Relaxed structures from a DFT study of these cases:
- interstitial C in W (Im-3m)
- a neutral W vacancy in W (Im-3m)
- C trapped at a vacancy in W (Im-3m)
- C migration by the interstitial mechanism in W (Im-3m)

They can include metastable forms, forms that only their symmetry keeps from distorting, and reference structures, such as a clean host or a free molecule. Many lattices were held, and may come from another functional. Learned potentials proposed many of the starting structures, and made any amorphous part.

A supercell (1 C and 108 W atoms), relaxed in r2SCAN:
109
Lattice="-9.5187 0 -9.5187 9.5187 -9.5187 0 -9.5187 -9.5187 0" pbc="T T T"
W -9.519 -15.894 -9.489
W -9.519 -12.708 -9.517
W 0 -9.488 -9.489
W -9.519 -3.156 -9.517
W -7.584 -17.451 -7.932
W -11.129 -14.279 -7.932
W -7.908 -14.279 -7.932
W -4.735 -14.269 -7.932
W -14.253 -11.114 -7.932
W -11.097 -11.113 -7.932
W -7.94 -11.113 -7.932
W -4.784 -11.114 -7.932
W -1.61 -11.104 -7.932
W -14.192 -7.932 -7.932
W -11.088 -7.932 -7.932
W -7.949 -7.932 -7.932
W -4.845 -7.932 -7.932
W -1.935 -7.932 -7.932
C 0 -7.932 -7.932
W -11.097 -4.751 -7.932
W -7.94 -4.751 -7.932
W -4.784 -4.75 -7.932
W -7.908 -1.585 -7.932
W 0 -9.488 -6.376
W 0 -6.375 -6.376
W -6.294 -15.837 -6.318
W -9.519 -12.708 -6.348
W -6.348 -12.691 -6.342
W -3.17 -12.691 -6.342
W 0 -12.674 -6.348
W -12.671 -9.523 -6.341
W -9.518 -9.525 -6.339
W -6.366 -9.523 -6.341
W -3.224 -9.546 -6.318
W -12.671 -6.341 -6.341
W -9.518 -6.339 -6.339
W -6.366 -6.341 -6.341
W -3.224 -6.318 -6.318
W -6.348 -3.173 -6.342
W -3.17 -3.173 -6.342
W -6.294 -0.027 -6.318
W -4.735 -17.451 -4.75
W -7.931 -14.279 -4.761
W -4.748 -14.269 -4.75
W -1.581 -14.274 -4.755
W -11.1 -11.109 -4.756
W -7.937 -11.109 -4.756
W -4.77 -11.114 -4.75
W -1.587 -11.104 -4.76
W 1.587 -11.104 -4.76
W -11.097 -7.932 -4.751
W -7.94 -7.932 -4.751
W -4.784 -7.932 -4.75
W -1.61 -7.932 -4.76
W 1.61 -7.932 -4.76
W -7.937 -4.755 -4.756
W -4.77 -4.75 -4.75
W -1.587 -4.76 -4.76
W -4.748 -1.595 -4.75
W -3.17 -15.861 -3.173
W 0 -15.866 -3.156
W -6.349 -12.691 -3.173
W -3.169 -12.691 -3.173
W 0 -12.691 -3.173
W 3.169 -12.691 -3.173
W -9.518 -9.517 -3.156
W -6.348 -9.522 -3.173
W -3.17 -9.522 -3.173
W 0 -9.516 -3.19
W 3.17 -9.522 -3.173
W -6.348 -6.342 -3.173
W -3.17 -6.342 -3.173
W 0 -6.347 -3.19
W 3.17 -6.342 -3.173
W -3.169 -3.173 -3.173
W 0 -3.173 -3.173
W -3.17 -0.003 -3.173
W -1.61 -17.451 -1.585
W -4.77 -14.269 -1.595
W -1.587 -14.279 -1.585
W 1.588 -14.279 -1.585
W -7.931 -11.104 -1.585
W -4.748 -11.114 -1.595
W -1.581 -11.108 -1.59
W 1.582 -11.109 -1.59
W 4.749 -11.114 -1.595
W -7.908 -7.932 -1.585
W -4.735 -7.932 -1.595
W -1.578 -7.932 -1.594
W 1.579 -7.932 -1.594
W 4.735 -7.932 -1.595
W -4.748 -4.75 -1.595
W -1.581 -4.755 -1.59
W 1.582 -4.755 -1.59
W -1.587 -1.585 -1.585
W -3.224 -15.837 -0.027
W -3.17 -12.691 -0.003
W 3.17 -12.691 -0.003
W -6.294 -9.546 -0.027
W -3.153 -9.523 -0.005
W 0 -9.525 -0.006
W 3.153 -9.523 -0.005
W 6.294 -9.546 -0.027
W -6.294 -6.318 -0.027
W -3.152 -6.341 -0.005
W 0 -6.339 -0.006
W 3.153 -6.341 -0.005
W -3.17 -3.173 -0.003
W 3.17 -3.173 -0.003

A supercell (1 C and 107 W atoms), relaxed in r2SCAN:
108
Lattice="-9.5187 0 -9.5187 9.5187 -9.5187 0 -9.5187 -9.5187 0" pbc="T T T"
W -9.518 -15.868 -9.488
W -6.353 -15.871 -9.511
W -3.165 -12.686 -9.511
W -15.869 -9.519 -9.485
W -3.167 -9.519 -9.485
W -3.165 -6.352 -9.511
W -9.518 -3.17 -9.488
W -6.353 -3.167 -9.511
W -7.939 -17.456 -7.924
W -11.107 -14.277 -7.933
W -7.93 -14.277 -7.933
W -4.759 -14.278 -7.932
W -14.278 -11.108 -7.933
W -11.107 -11.108 -7.942
W -7.93 -11.108 -7.942
W -4.759 -11.108 -7.933
W -1.578 -11.101 -7.924
W -14.277 -7.93 -7.933
W -11.107 -7.93 -7.942
W -7.929 -7.93 -7.942
W -4.759 -7.93 -7.933
W -1.578 -7.937 -7.924
W -11.107 -4.761 -7.933
W -7.93 -4.761 -7.933
W -4.759 -4.76 -7.932
W -7.939 -1.582 -7.924
W -9.518 -12.696 -6.356
W -12.696 -9.519 -6.355
W -9.518 -9.519 -6.392
W -6.34 -9.519 -6.355
W 0.001 -9.519 -6.367
W -9.518 -6.342 -6.356
W -6.354 -15.873 -6.346
W -3.183 -15.854 -6.347
W -6.334 -12.702 -6.347
W -3.164 -12.684 -6.346
W 0.001 -12.688 -6.34
W -3.168 -9.519 -6.339
W 3.169 -9.519 -6.339
W -3.164 -6.354 -6.346
W -6.334 -6.335 -6.347
W 0.001 -6.35 -6.34
W -6.354 -3.165 -6.346
W -3.183 -3.184 -6.347
W -4.762 -17.452 -4.758
W -7.933 -14.28 -4.758
W -4.759 -14.278 -4.753
W -1.585 -14.277 -4.758
W -11.125 -11.126 -4.782
W -7.911 -11.126 -4.783
W -4.756 -11.105 -4.758
W -11.125 -7.912 -4.783
W -7.911 -7.912 -4.783
W -4.756 -7.933 -4.758
W -7.933 -4.758 -4.758
W -4.759 -4.76 -4.753
W -1.585 -4.761 -4.758
W -4.762 -1.586 -4.758
W -1.585 -11.105 -4.748
W 1.586 -11.105 -4.748
W -1.585 -7.933 -4.748
W 1.586 -7.933 -4.748
W -9.518 -9.519 -3.436
W -6.341 -15.862 -3.172
W -3.165 -15.871 -3.165
W -9.518 -12.679 -3.174
W -6.352 -12.686 -3.165
W -3.177 -12.695 -3.172
W 0.001 -12.697 -3.167
W -12.677 -9.519 -3.173
W -6.359 -9.519 -3.173
W -3.18 -9.519 -3.168
W 0.001 -9.519 -3.176
W 3.181 -9.519 -3.168
W -9.518 -6.359 -3.174
W -6.352 -6.352 -3.165
W -3.176 -6.343 -3.172
W 0.001 -6.341 -3.167
W -6.341 -3.176 -3.172
W -3.165 -3.167 -3.165
W -4.759 -14.278 -1.576
W -1.586 -14.297 -1.588
W 1.587 -14.297 -1.588
W -4.779 -11.107 -1.587
W -1.591 -11.11 -1.586
W 1.592 -11.11 -1.586
W 4.78 -11.106 -1.587
W -4.779 -7.932 -1.587
W -1.591 -7.928 -1.586
W 1.592 -7.928 -1.586
W 4.78 -7.931 -1.587
W -4.759 -4.76 -1.576
W -1.586 -4.741 -1.588
W 1.587 -4.741 -1.588
W -1.503 -17.533 -1.539
W -8.014 -11.024 -1.539
W -8.014 -8.014 -1.539
W -1.503 -1.505 -1.539
C -9.518 -9.519 -1.316
W -3.175 -12.694 -0.002
W 0.001 -12.698 -0.002
W 3.176 -12.694 -0.002
W -3.182 -9.519 -0.001
W 0.001 -9.519 -0.011
W 3.184 -9.519 -0.001
W -3.175 -6.344 -0.003
W 0.001 -6.339 -0.002
W 3.176 -6.344 -0.002
